Relaxed point defects in Cu2GeBeSe4 (I-4)

Each is one defect in a periodic cell, named by the atoms that it adds and removes. Nearby atoms may have rearranged, and its site needn't be the most stable one. Unless it was free, the lattice is the bulk crystal's, which may come from another functional.

One Se vacancy (Be6Cu12Ge6Se23, charge -2), loosely relaxed in r2SCAN:
47
Lattice="2.7511 -8.2534 -5.3507 2.7511 8.2534 -5.3507 8.2534 -2.7511 5.3507" pbc="T T T"
Cu 5.505 -2.784 -8.017
Cu 5.065 3.02 -7.67
Be 8.606 -0.247 -7.599
Se 6.888 -1.25 -6.808
Se 4.121 -4.202 -6.702
Se 3.977 1.24 -6.712
Cu 8.324 -2.669 -5.49
Cu 2.798 -2.737 -5.364
Ge 5.501 0.008 -5.285
Cu 2.76 2.822 -5.329
Cu 8.203 2.817 -5.323
Ge 5.331 -5.8 -5.1
Se 6.956 -4.087 -4.179
Se 9.687 -1.42 -3.953
Se 12.275 -4.078 -3.889
Se 4.228 -1.48 -3.901
Se 6.811 1.488 -3.93
Se 4.207 4.103 -3.945
Be 5.608 -2.989 -2.859
Cu 8.254 -5.494 -2.751
Be 10.926 -2.782 -2.678
Be 5.418 2.761 -2.687
Cu 2.773 0.007 -2.644
Cu 8.204 -0.003 -2.648
Se 4.517 -4.694 -2.024
Se 6.745 -1.516 -1.461
Se 6.871 4.094 -1.504
Se 9.758 -9.466 -1.369
Se 9.662 -4.084 -1.393
Se 1.283 -1.404 -1.397
Se 4.222 1.461 -1.425
Se 9.678 1.476 -1.421
Se 6.887 -6.89 -1.307
Ge 3.01 -2.905 -0.177
Cu 10.662 5.256 -0.249
Ge 8.24 -2.696 -0.018
Cu 5.541 0.03 -0.046
Ge 8.219 2.772 -0.016
Ge 8.322 -8.195 0.077
Se 6.841 -4.07 1.377
Se 9.583 -1.289 1.412
Se 4.007 -1.106 1.423
Se 6.96 1.302 1.387
Se 9.522 -6.645 1.461
Be 8.17 -5.336 2.692
Cu 5.478 -2.528 2.666
Be 8.348 0.095 2.696

One Se vacancy (Be6Cu12Ge6Se23, charge -1, atomic moments summing to 0.7 μB), relaxed in r2SCAN:
47
Lattice="2.7511 -8.2534 -5.3507 2.7511 8.2534 -5.3507 8.2534 -2.7511 5.3507" pbc="T T T"
Cu 5.505 -2.802 -8.031
Cu 5.187 2.991 -7.786
Be 8.56 -0.289 -7.693
Se 6.917 -1.317 -6.792
Se 4.052 1.253 -6.783
Se 4.118 -4.224 -6.732
Cu 2.815 -2.745 -5.396
Cu 8.27 -2.745 -5.387
Cu 2.787 2.758 -5.38
Ge 5.532 0.016 -5.321
Cu 8.251 2.748 -5.329
Ge 5.247 -5.799 -5.111
Se 6.802 -4.092 -4.08
Se 9.688 -1.434 -3.956
Se 12.301 -4.089 -3.902
Se 4.216 -1.44 -3.95
Se 6.826 1.469 -3.917
Se 4.182 4.028 -3.927
Cu 8.224 -5.472 -2.766
Be 5.576 -2.829 -2.783
Be 10.955 -2.781 -2.699
Cu 8.257 0.006 -2.655
Cu 2.806 0.05 -2.685
Be 5.452 2.736 -2.635
Se 4.309 -4.208 -1.569
Se 6.851 4.086 -1.456
Se 9.747 -9.488 -1.414
Se 6.821 -6.9 -1.402
Se 9.68 -4.089 -1.426
Se 6.798 -1.461 -1.44
Se 1.293 -1.347 -1.446
Se 4.181 1.476 -1.367
Se 9.721 1.467 -1.428
Cu 10.671 5.276 -0.245
Ge 2.8 -2.797 -0.061
Cu 5.555 0.049 -0.055
Ge 8.287 -8.212 0.023
Ge 8.267 -2.722 -0.029
Ge 8.246 2.752 -0.019
Se 9.556 -6.688 1.394
Se 6.909 -4.135 1.373
Se 9.592 -1.286 1.382
Se 4.1 -1.211 1.399
Se 6.957 1.319 1.394
Be 8.229 -5.394 2.668
Cu 5.525 -2.654 2.675
Be 8.334 0.075 2.667

One Be vacancy (Be5Cu12Ge6Se24, charge -2), relaxed in r2SCAN:
47
Lattice="2.7511 -8.2534 -5.3507 2.7511 8.2534 -5.3507 8.2534 -2.7511 5.3507" pbc="T T T"
Cu 5.533 -2.817 -8.091
Be 8.238 -0.037 -8.029
Cu 5.481 2.775 -7.98
Se 6.971 -1.387 -6.772
Se 4.062 -4.201 -6.746
Se 4.081 1.284 -6.72
Ge 5.508 -5.586 -5.37
Cu 8.335 -2.83 -5.357
Ge 11.001 -0.004 -5.356
Cu 2.747 -2.755 -5.343
Cu 13.751 -2.748 -5.344
Ge 5.609 -0.013 -5.338
Cu 8.209 2.681 -5.303
Cu 2.798 2.826 -5.321
Ge 5.421 5.501 -5.341
Se 4.198 -1.43 -3.96
Se 4.155 -6.945 -3.897
Se 6.78 -4.076 -3.948
Se 12.345 -4.061 -3.904
Se 9.713 -1.458 -3.936
Se 6.745 1.433 -3.909
Se 4.28 4.05 -3.928
Cu 8.244 -5.511 -2.695
Be 5.482 -2.753 -2.685
Be 11.035 -2.753 -2.657
Cu 8.252 0.027 -2.749
Be 10.972 2.768 -2.679
Cu 2.798 0.045 -2.634
Cu 8.199 5.49 -2.601
Se 1.296 -1.403 -1.451
Se 9.697 -9.552 -1.424
Se 6.802 -6.951 -1.411
Se 9.683 -4.062 -1.413
Se 4.185 -4.038 -1.387
Se 6.815 -1.423 -1.427
Se 9.696 1.447 -1.409
Se 4.202 1.518 -1.434
Se 6.81 3.97 -1.438
Ge 8.238 -2.734 -0.001
Cu 5.433 0.032 -0.03
Ge 8.255 2.822 -0.026
Se 9.547 -6.804 1.416
Se 6.905 -4.176 1.402
Se 4.049 -1.312 1.396
Se 9.578 -1.295 1.399
Se 6.955 1.32 1.376
Be 8.26 0.026 2.654

One Be vacancy (Be5Cu12Ge6Se24, charge -1, atomic moments summing to 0.8 μB), relaxed in r2SCAN:
47
Lattice="2.7511 -8.2534 -5.3507 2.7511 8.2534 -5.3507 8.2534 -2.7511 5.3507" pbc="T T T"
Cu 5.524 -2.818 -8.063
Be 8.238 -0.027 -8.024
Cu 5.485 2.772 -7.996
Se 6.967 -1.371 -6.771
Se 4.062 -4.205 -6.74
Se 4.077 1.297 -6.733
Ge 5.512 -5.587 -5.362
Cu 8.332 -2.822 -5.383
Cu 2.75 -2.752 -5.343
Cu 13.747 -2.755 -5.346
Ge 5.588 -0.004 -5.338
Cu 8.204 2.676 -5.311
Cu 2.786 2.81 -5.326
Ge 5.442 5.498 -5.347
Se 6.791 -4.071 -3.958
Se 9.708 -1.459 -3.951
Se 4.196 -1.423 -3.958
Se 4.157 -6.948 -3.905
Se 12.35 -4.061 -3.899
Se 6.765 1.436 -3.907
Se 4.248 4.054 -3.943
Cu 8.239 -5.516 -2.706
Be 5.488 -2.753 -2.686
Cu 8.26 0.017 -2.725
Be 10.979 2.771 -2.672
Be 11.027 -2.755 -2.648
Cu 2.792 0.05 -2.624
Cu 8.201 5.489 -2.613
Se 9.693 -9.56 -1.418
Se 6.807 -6.946 -1.411
Se 4.193 -4.05 -1.395
Se 9.683 -4.074 -1.42
Se 1.301 -1.403 -1.443
Se 6.813 -1.423 -1.424
Se 9.694 1.449 -1.404
Se 4.206 1.522 -1.436
Se 6.82 3.974 -1.442
Ge 8.257 -8.248 -0.002
Ge 8.247 -2.741 -0.002
Cu 5.428 0.024 -0.035
Ge 8.252 2.827 -0.011
Se 9.553 -6.798 1.418
Se 6.909 -4.175 1.398
Se 4.049 -1.314 1.4
Se 9.575 -1.297 1.407
Se 6.953 1.316 1.372
Be 8.251 0.023 2.67

One Ge vacancy (Be6Cu12Ge5Se24, charge -4), loosely relaxed in r2SCAN:
47
Lattice="2.7511 -8.2534 -5.3507 2.7511 8.2534 -5.3507 8.2534 -2.7511 5.3507" pbc="T T T"
Cu 5.507 0.002 -10.658
Cu 5.601 -2.688 -8.001
Be 8.24 -0.142 -8.012
Cu 5.394 2.7 -7.98
Se 4.082 -4.169 -6.776
Se 6.915 -1.194 -6.762
Se 4.089 1.2 -6.732
Ge 5.519 -5.523 -5.369
Cu 8.151 -2.658 -5.418
Cu 2.831 2.654 -5.411
Ge 5.517 5.449 -5.366
Cu 2.825 -2.699 -5.264
Ge 10.958 0.012 -5.331
Cu 8.167 2.656 -5.224
Se 4.307 -1.405 -3.987
Se 9.617 -1.421 -3.964
Se 6.678 1.365 -3.968
Se 4.199 4.048 -3.955
Se 4.208 -6.932 -3.916
Se 6.799 -4.058 -3.946
Se 12.294 -4.035 -3.895
Cu 8.247 -5.486 -2.656
Be 5.357 -2.748 -2.734
Cu 2.818 -0.112 -2.714
Cu 8.203 0.107 -2.713
Be 5.628 2.732 -2.744
Be 11 2.73 -2.671
Cu 8.255 5.491 -2.663
Be 10.998 -2.591 -2.636
Se 6.831 -1.463 -1.465
Se 4.198 1.445 -1.467
Se 9.703 -9.55 -1.402
Se 6.795 -6.947 -1.418
Se 4.193 -4.136 -1.394
Se 9.708 -4.047 -1.401
Se 1.299 -1.453 -1.386
Se 9.721 1.424 -1.375
Se 6.782 4.106 -1.365
Cu 5.54 0.011 -0.068
Ge 8.247 -2.745 -0.004
Ge 8.287 2.805 -0.027
Se 4.115 -1.316 1.338
Se 9.567 -6.79 1.381
Se 6.928 -4.229 1.411
Se 9.584 -1.318 1.434
Se 6.954 1.33 1.384
Be 8.278 0.014 2.664

One Ge vacancy (Be6Cu12Ge5Se24, charge -3, atomic moments summing to 0.8 μB), relaxed in r2SCAN:
47
Lattice="2.7511 -8.2534 -5.3507 2.7511 8.2534 -5.3507 8.2534 -2.7511 5.3507" pbc="T T T"
Cu 5.506 0.003 -10.67
Cu 5.601 -2.722 -8.022
Be 8.224 -0.103 -8.022
Cu 5.403 2.724 -7.996
Se 4.081 -4.177 -6.769
Se 6.904 -1.23 -6.785
Se 4.106 1.23 -6.754
Ge 5.535 -5.518 -5.375
Cu 8.146 -2.659 -5.399
Cu 2.824 2.668 -5.409
Ge 5.517 5.467 -5.364
Cu 2.83 -2.697 -5.26
Ge 10.965 0.01 -5.334
Cu 8.167 2.662 -5.231
Se 4.318 -1.39 -4.008
Se 6.682 1.378 -3.973
Se 4.214 4.035 -3.956
Se 4.203 -6.918 -3.935
Se 6.795 -4.055 -3.935
Se 12.307 -4.051 -3.908
Se 9.628 -1.417 -3.945
Cu 8.241 -5.484 -2.655
Be 5.347 -2.738 -2.732
Cu 2.823 -0.12 -2.719
Cu 8.18 0.094 -2.708
Be 5.635 2.73 -2.719
Be 11 2.736 -2.67
Cu 8.252 5.487 -2.666
Be 11.013 -2.638 -2.635
Se 6.818 -1.467 -1.453
Se 4.199 1.439 -1.465
Se 9.696 -9.554 -1.406
Se 6.793 -6.945 -1.412
Se 4.192 -4.122 -1.387
Se 9.711 -4.056 -1.397
Se 1.3 -1.45 -1.39
Se 9.71 1.414 -1.389
Se 6.786 4.113 -1.352
Cu 5.534 0.011 -0.055
Ge 8.25 -2.745 -0.003
Ge 8.277 2.788 -0.011
Se 9.569 -6.785 1.381
Se 6.928 -4.221 1.406
Se 4.104 -1.31 1.359
Se 9.59 -1.325 1.435
Se 6.95 1.326 1.395
Be 8.279 0.008 2.67

One interstitial Se atom (Be6Cu12Ge6Se25, charge -2), loosely relaxed in r2SCAN:
49
Lattice="2.7511 -8.2534 -5.3507 2.7511 8.2534 -5.3507 8.2534 -2.7511 5.3507" pbc="T T T"
Cu 5.545 2.735 -7.994
Cu 5.656 -2.69 -7.791
Se 4.073 -4.244 -6.781
Se 7.148 -1.333 -6.606
Se 4.101 1.414 -6.614
Cu 2.819 -2.743 -5.388
Ge 5.587 0.013 -5.36
Ge 5.51 -5.482 -5.325
Cu 8.422 -2.913 -5.258
Ge 11.053 -0.069 -5.307
Cu 8.187 2.829 -5.208
Se 4.227 -1.42 -3.967
Se 4.079 4.166 -3.98
Se 4.284 -6.946 -3.872
Se 6.855 -4.074 -3.894
Se 9.802 -1.527 -3.898
Se 6.748 1.483 -3.881
Se 10.917 -5.561 -3.842
Se 12.687 -3.817 -3.699
Se 9.12 -7.386 -3.418
Cu 8.323 -0.012 -2.76
Cu 2.753 0.057 -2.765
Be 5.382 2.909 -2.753
Be 5.522 -2.753 -2.696
Be 5.592 -8.28 -2.632
Be 11.217 -2.678 -2.611
Cu 8.046 -5.446 -2.369
Se 9.874 1.415 -1.604
Se 6.777 4.111 -1.595
Se 6.869 -1.466 -1.477
Se 1.391 -1.438 -1.491
Se 4.148 1.513 -1.479
Se 4.223 -4.051 -1.394
Se 9.743 -4.023 -1.418
Se 9.717 -9.772 -1.251
Se 6.695 -6.98 -1.166
Ge 7.591 1.926 -0.682
Cu 5.737 0.237 -0.252
Ge 2.761 -2.723 0.008
Ge 8.303 -2.729 -0.015
Cu 0.217 -0.049 0.008
Cu 10.924 0.072 0.031
Se 9.679 -6.834 1.347
Se 4.123 -1.23 1.288
Se 7.002 -4.148 1.414
Se 9.488 -1.219 1.425
Be 8.35 -5.522 2.57
Cu 5.498 -2.688 2.593
Be 8.067 -0.126 2.788

One interstitial Se atom (Be6Cu12Ge6Se25, charge -1, atomic moments summing to 0.8 μB), loosely relaxed in r2SCAN:
49
Lattice="2.7511 -8.2534 -5.3507 2.7511 8.2534 -5.3507 8.2534 -2.7511 5.3507" pbc="T T T"
Cu 5.537 2.736 -7.995
Cu 5.646 -2.696 -7.812
Se 4.086 -4.263 -6.769
Se 7.131 -1.327 -6.615
Se 4.106 1.416 -6.608
Cu 2.821 -2.763 -5.392
Ge 5.579 0.007 -5.358
Ge 5.53 -5.495 -5.318
Cu 8.416 -2.882 -5.283
Ge 11.04 -0.072 -5.284
Cu 8.22 2.814 -5.235
Se 4.228 -1.428 -3.971
Se 4.084 4.167 -3.986
Se 4.281 -6.944 -3.876
Se 6.865 -4.078 -3.903
Se 9.768 -1.51 -3.88
Se 6.757 1.485 -3.908
Se 10.983 -5.513 -3.837
Se 12.688 -3.777 -3.68
Se 9.154 -7.384 -3.444
Cu 2.75 0.044 -2.769
Be 5.377 2.883 -2.777
Be 5.513 -2.765 -2.703
Cu 8.271 0.011 -2.721
Be 5.587 -8.284 -2.646
Be 11.196 -2.653 -2.592
Cu 8.065 -5.455 -2.387
Se 9.826 1.416 -1.572
Se 6.769 4.082 -1.599
Se 6.86 -1.489 -1.468
Se 1.378 -1.445 -1.488
Se 4.162 1.489 -1.49
Se 4.227 -4.068 -1.402
Se 9.746 -4.021 -1.403
Se 9.692 -9.768 -1.246
Se 6.724 -6.993 -1.196
Ge 7.636 2.004 -0.623
Cu 5.801 0.288 -0.259
Ge 2.762 -2.741 -0.016
Ge 8.299 -2.741 -0.002
Cu 0.221 -0.04 0.002
Cu 10.919 0.065 0.04
Se 4.108 -1.242 1.274
Se 9.656 -6.831 1.368
Se 6.987 -4.149 1.416
Se 9.494 -1.239 1.425
Be 8.321 -5.51 2.576
Cu 5.473 -2.688 2.592
Be 8.089 -0.15 2.802

One interstitial Be atom (Be7Cu12Ge6Se24, charge +2), relaxed in r2SCAN:
49
Lattice="2.7511 -8.2534 -5.3507 2.7511 8.2534 -5.3507 8.2534 -2.7511 5.3507" pbc="T T T"
Cu 5.511 -2.753 -8.005
Be 8.262 -0.001 -8.013
Cu 5.484 2.76 -8.002
Se 3.98 -4.14 -6.792
Se 6.97 -1.331 -6.758
Se 4.077 1.288 -6.752
Ge 5.294 -5.505 -5.365
Ge 5.526 -0.017 -5.363
Cu 8.282 -2.77 -5.338
Cu 2.796 2.717 -5.329
Cu 2.758 8.245 -5.342
Be 8.25 -5.498 -5.222
Se 6.769 -4.108 -4.02
Se 4.21 -1.45 -3.95
Se 6.835 1.421 -3.957
Se 4.194 4.084 -3.951
Se 4.135 -6.963 -3.903
Se 12.362 -4.034 -3.898
Se 9.693 -1.433 -3.945
Cu 8.261 -5.496 -2.751
Be 5.51 2.746 -2.802
Be 10.987 -2.737 -2.667
Cu 2.71 -0.052 -2.748
Cu 8.26 -0.002 -2.674
Be 5.455 -2.675 -2.578
Se 9.781 1.378 -1.455
Se 9.676 -9.59 -1.386
Se 6.833 -6.928 -1.43
Se 4.205 -4.07 -1.407
Se 9.657 -4.046 -1.419
Se 1.32 -1.425 -1.407
Se 6.82 -1.414 -1.388
Se 4.191 1.523 -1.363
Se 6.824 3.966 -1.357
Ge 8.256 -8.235 0
Cu 5.518 -5.51 0
Cu 10.957 -5.461 0.019
Ge 8.23 -2.753 0.024
Ge 2.764 -2.744 -0.02
Cu 5.475 0.005 0.021
Ge 8.483 2.745 -0.029
Se 6.985 1.366 1.32
Se 9.576 -6.816 1.411
Se 6.931 -4.211 1.425
Se 4.05 -1.308 1.421
Se 9.551 -1.283 1.413
Cu 5.535 -2.699 2.617
Be 8.291 -5.498 2.657
Be 8.249 -0.077 2.745

One interstitial Be atom (Be7Cu12Ge6Se24, charge +1, atomic moments summing to 0.8 μB), loosely relaxed in r2SCAN:
49
Lattice="2.7511 -8.2534 -5.3507 2.7511 8.2534 -5.3507 8.2534 -2.7511 5.3507" pbc="T T T"
Cu 5.508 -2.744 -8.015
Be 8.225 -0.032 -7.985
Cu 5.461 2.759 -7.971
Se 3.888 -4.048 -6.859
Se 6.972 -1.375 -6.718
Se 4.052 1.29 -6.708
Ge 5.203 -5.541 -5.392
Ge 5.537 -0.02 -5.356
Be 8.197 -5.484 -5.25
Cu 8.3 -2.797 -5.315
Cu 2.786 2.743 -5.292
Se 6.774 -4.093 -4.008
Se 6.888 1.423 -3.993
Se 12.372 -4.017 -3.919
Se 4.218 -1.439 -3.934
Se 9.717 -1.444 -3.939
Se 4.217 4.08 -3.929
Se 4.066 -7.047 -3.798
Cu 8.256 -5.48 -2.764
Be 5.556 2.712 -2.795
Be 11.012 -2.75 -2.657
Cu 2.718 -0.028 -2.736
Cu 8.274 -0.017 -2.68
Be 5.488 -2.701 -2.609
Se 9.686 -9.575 -1.399
Se 6.846 -6.947 -1.446
Se 4.211 -4.073 -1.416
Se 9.666 -4.05 -1.41
Se 1.33 -1.43 -1.412
Se 6.825 -1.425 -1.395
Se 9.78 1.383 -1.449
Se 4.279 1.503 -1.417
Se 6.834 3.971 -1.364
Ge 8.262 -8.238 0.002
Cu 5.56 -5.498 -0.03
Cu 10.951 -5.438 0.044
Ge 2.773 -2.753 -0.015
Ge 8.249 -2.742 0.017
Cu 0.019 -0.001 -0.022
Cu 5.482 -0.018 -0.006
Ge 8.468 2.744 -0.015
Se 6.94 1.365 1.301
Se 9.577 -6.812 1.42
Se 6.937 -4.201 1.425
Se 4.045 -1.299 1.419
Se 9.541 -1.262 1.435
Cu 5.534 -2.689 2.614
Be 8.286 -5.502 2.662
Be 8.213 -0.006 2.72

One interstitial Ge atom (Be6Cu12Ge7Se24, charge +2), relaxed in r2SCAN:
49
Lattice="2.7511 -8.2534 -5.3507 2.7511 8.2534 -5.3507 8.2534 -2.7511 5.3507" pbc="T T T"
Cu 5.553 -2.658 -7.934
Se 4.124 1.286 -6.807
Se 6.994 -1.278 -6.719
Se 4.007 -4.199 -6.604
Ge 10.981 0.002 -5.352
Cu 2.825 2.62 -5.41
Cu 8.241 2.738 -5.36
Cu 2.774 -8.24 -5.347
Ge 5.558 -5.528 -5.288
Cu 8.267 -2.761 -5.324
Ge 5.516 0 -5.329
Se 12.294 -3.981 -3.961
Se 4.303 4.059 -3.959
Se 4.19 -6.941 -3.937
Se 6.83 -4.04 -3.924
Se 4.195 -1.429 -3.936
Se 9.688 -1.44 -3.941
Se 6.825 1.441 -3.938
Be 5.507 -8.239 -2.692
Cu 2.772 -5.473 -2.699
Be 5.496 -2.749 -2.686
Be 10.976 -2.723 -2.663
Cu 8.241 -0.024 -2.688
Cu 8.22 -5.483 -2.642
Cu 2.796 -0.029 -2.622
Be 5.537 2.693 -2.645
Se 9.681 1.445 -1.505
Se 6.778 4.12 -1.466
Se 9.649 -9.605 -1.393
Se 6.807 -6.943 -1.413
Se 4.202 -4.066 -1.427
Se 9.693 -4.06 -1.425
Se 1.288 -1.432 -1.43
Se 6.797 -1.434 -1.418
Se 4.197 1.443 -1.404
Ge 8.203 -2.795 -0.061
Ge 2.799 -2.687 -0.082
Ge 8.17 2.816 -0.063
Cu 5.497 -0.018 -0.004
Cu 10.943 -5.422 0.069
Se 9.562 -6.822 1.395
Se 6.923 -4.204 1.38
Se 9.53 -1.425 1.447
Se 4.054 -1.299 1.403
Se 6.844 1.343 1.404
Ge 9.87 1.31 1.382
Be 8.273 -5.487 2.606
Cu 5.502 -2.746 2.615
Be 8.146 -0.036 2.738

One interstitial Ge atom (Be6Cu12Ge7Se24, charge +1, atomic moments summing to 0.8 μB), loosely relaxed in r2SCAN:
49
Lattice="2.7511 -8.2534 -5.3507 2.7511 8.2534 -5.3507 8.2534 -2.7511 5.3507" pbc="T T T"
Cu 5.527 -2.616 -7.966
Se 4.142 1.327 -6.764
Se 6.995 -1.285 -6.705
Se 4.013 -4.212 -6.647
Ge 10.994 -0.011 -5.353
Cu 2.808 2.661 -5.418
Ge 5.557 -5.514 -5.302
Cu 8.269 -2.77 -5.316
Ge 5.524 0.009 -5.322
Cu 8.232 2.759 -5.339
Se 4.219 -6.937 -3.937
Se 6.828 -4.039 -3.916
Se 12.36 -3.862 -3.898
Se 9.706 -1.457 -3.949
Se 4.187 -1.426 -3.941
Se 6.826 1.446 -3.92
Se 4.284 4.06 -3.943
Be 5.518 -8.247 -2.68
Cu 2.793 -5.477 -2.705
Be 5.491 -2.748 -2.689
Cu 8.241 -0.051 -2.709
Cu 2.759 -0.013 -2.66
Cu 8.236 5.483 -2.709
Cu 8.194 -5.48 -2.604
Be 11.02 -2.682 -2.634
Be 5.525 2.699 -2.636
Se 9.762 1.375 -1.59
Se 6.752 4.103 -1.457
Se 9.653 -9.624 -1.395
Se 6.782 -6.949 -1.373
Se 4.203 -4.058 -1.419
Se 9.709 -4.053 -1.433
Se 1.294 -1.439 -1.434
Se 6.8 -1.447 -1.425
Se 4.182 1.432 -1.415
Ge 8.204 -2.814 -0.053
Ge 2.786 -2.695 -0.057
Cu 10.97 -5.435 0.036
Cu 0.058 0.04 -0.014
Cu 5.47 -0.049 -0.032
Ge 8.173 2.794 -0.001
Ge 9.825 1.386 1.298
Se 9.606 -6.832 1.361
Se 6.932 -4.219 1.404
Se 9.505 -1.402 1.417
Se 4.06 -1.308 1.41
Se 6.735 1.262 1.469
Be 8.306 -5.53 2.598
Be 8.106 -0.029 2.707

Se in place of one Cu atom (Be6Cu11Ge6Se25, charge +3), loosely relaxed in r2SCAN:
48
Lattice="2.7511 -8.2534 -5.3507 2.7511 8.2534 -5.3507 8.2534 -2.7511 5.3507" pbc="T T T"
Se 5.512 0.011 -10.608
Cu 5.54 -2.796 -8.021
Be 8.265 -0.046 -7.959
Cu 5.479 2.788 -7.978
Se 4.039 -4.182 -6.775
Se 6.931 -1.331 -6.756
Se 4.064 1.309 -6.762
Ge 5.581 -5.417 -5.448
Ge 5.503 0 -5.356
Cu 2.756 -2.75 -5.344
Cu 8.262 -2.757 -5.349
Ge 10.92 0.054 -5.304
Cu 8.24 2.752 -5.297
Ge 5.566 5.434 -5.293
Se 4.198 -1.455 -3.964
Se 4.183 4.032 -3.958
Se 6.832 -4.057 -3.931
Se 9.671 -1.453 -3.935
Se 6.814 1.421 -3.94
Se 4.28 -6.792 -3.839
Se 12.184 -4.229 -3.805
Cu 8.238 -5.484 -2.659
Be 5.511 -2.731 -2.682
Cu 2.799 0.019 -2.727
Cu 8.252 -0.006 -2.671
Be 5.502 2.728 -2.71
Be 10.969 2.73 -2.726
Cu 8.184 5.495 -2.718
Be 10.952 -2.713 -2.621
Se 9.525 -9.448 -1.551
Se 1.492 -1.536 -1.521
Se 6.79 -6.899 -1.41
Se 4.221 -4.069 -1.409
Se 9.684 -4.076 -1.391
Se 6.813 -1.433 -1.409
Se 4.213 1.427 -1.423
Se 9.72 1.42 -1.434
Se 6.781 4.059 -1.437
Ge 8.197 2.675 -0.105
Ge 8.25 -2.739 -0.007
Cu 5.509 -0.006 -0.004
Cu 11 -0.013 -0.008
Se 9.576 -6.819 1.397
Se 6.942 -4.17 1.413
Se 4.046 -1.276 1.401
Se 9.572 -1.308 1.4
Se 6.907 1.331 1.41
Be 8.291 0.034 2.593

Se in place of one Cu atom (Be6Cu11Ge6Se25, charge +1), loosely relaxed in r2SCAN:
48
Lattice="2.7511 -8.2534 -5.3507 2.7511 8.2534 -5.3507 8.2534 -2.7511 5.3507" pbc="T T T"
Se 5.054 2.274 -8.484
Cu 5.496 -2.766 -8.019
Be 8.341 -0.064 -7.963
Se 6.94 -1.33 -6.769
Se 4.069 -4.195 -6.723
Se 3.851 1.171 -6.647
Ge 5.576 -5.47 -5.355
Ge 10.972 -0.017 -5.375
Cu 8.244 -2.753 -5.337
Cu 2.802 -2.706 -5.332
Ge 5.595 -0.011 -5.298
Cu 2.727 2.815 -5.292
Se 4.409 -7.212 -4.131
Se 6.855 1.508 -3.953
Se 4.222 4.1 -3.952
Se 12.297 -4.085 -3.929
Se 6.832 -4.043 -3.897
Se 4.226 -1.403 -3.917
Se 9.664 -1.428 -3.936
Cu 8.223 -5.535 -2.661
Be 10.897 -2.844 -2.725
Cu 2.794 0.032 -2.654
Cu 8.274 0.065 -2.693
Be 5.517 2.786 -2.687
Be 5.551 -2.698 -2.616
Be 10.946 2.841 -2.592
Cu 8.269 5.51 -2.639
Se 9.715 -9.555 -1.4
Se 6.777 -6.941 -1.392
Se 9.651 -4.102 -1.385
Se 4.252 -3.961 -1.399
Se 1.366 -1.447 -1.435
Se 6.88 -1.381 -1.405
Se 4.243 1.466 -1.411
Se 9.688 1.475 -1.39
Se 6.816 4.079 -1.392
Cu 10.959 5.395 -0.069
Cu 5.509 -5.42 -0.017
Ge 2.825 -2.732 -0.006
Ge 8.261 -2.721 0.02
Cu 5.522 -0.002 0.001
Ge 8.222 2.748 0.02
Se 9.413 -6.619 1.326
Se 6.934 -4.151 1.423
Se 4.126 -1.314 1.431
Se 9.586 -1.298 1.437
Se 6.935 1.307 1.431
Be 8.261 0.011 2.683

Se in place of one Be atom (Be5Cu12Ge6Se25, charge +1, atomic moments summing to 0.8 μB), relaxed in r2SCAN:
48
Lattice="2.7511 -8.2534 -5.3507 2.7511 8.2534 -5.3507 8.2534 -2.7511 5.3507" pbc="T T T"
Cu 5.507 -0.004 -10.667
Cu 5.415 -2.774 -7.957
Be 8.228 -0.033 -8.024
Cu 5.438 2.737 -7.983
Se 6.959 -1.415 -6.797
Se 4.043 -4.213 -6.695
Se 4.056 1.262 -6.723
Ge 5.502 -0.134 -5.404
Ge 5.452 -5.571 -5.284
Cu 2.737 -2.755 -5.294
Ge 11.017 -0.003 -5.339
Cu 8.179 -2.751 -5.248
Se 7.163 1.078 -4.167
Se 3.932 4.245 -4.163
Se 4.127 -6.968 -3.854
Se 6.765 -4.092 -3.896
Se 12.342 -4.067 -3.91
Se 9.743 -1.507 -3.933
Se 4.163 -1.427 -3.906
Se 5.947 3.068 -3.213
Cu 8.258 -5.491 -2.663
Be 5.463 -2.768 -2.67
Cu 2.761 0.12 -2.669
Be 11.017 -2.801 -2.644
Cu 8.349 -0.194 -2.557
Se 6.85 -6.982 -1.455
Se 1.276 -1.34 -1.496
Se 9.645 1.473 -1.466
Se 9.741 -9.537 -1.377
Se 4.13 -4.059 -1.41
Se 9.687 -4.08 -1.384
Se 6.761 -1.462 -1.364
Se 4.131 1.404 -1.277
Se 6.97 4.274 -1.202
Cu 5.532 -5.498 -0.086
Ge 2.695 -2.644 -0.095
Cu 10.9 -0.024 -0.1
Ge 8.244 -2.752 0.004
Cu 5.452 -0.016 0.074
Ge 8.285 2.724 0.067
Se 9.54 -6.812 1.443
Se 6.915 -4.189 1.385
Se 4.028 -1.354 1.446
Se 9.534 -1.276 1.396
Se 6.927 1.313 1.432
Be 8.234 -5.466 2.643
Cu 5.595 -2.691 2.697
Be 8.254 0.027 2.693
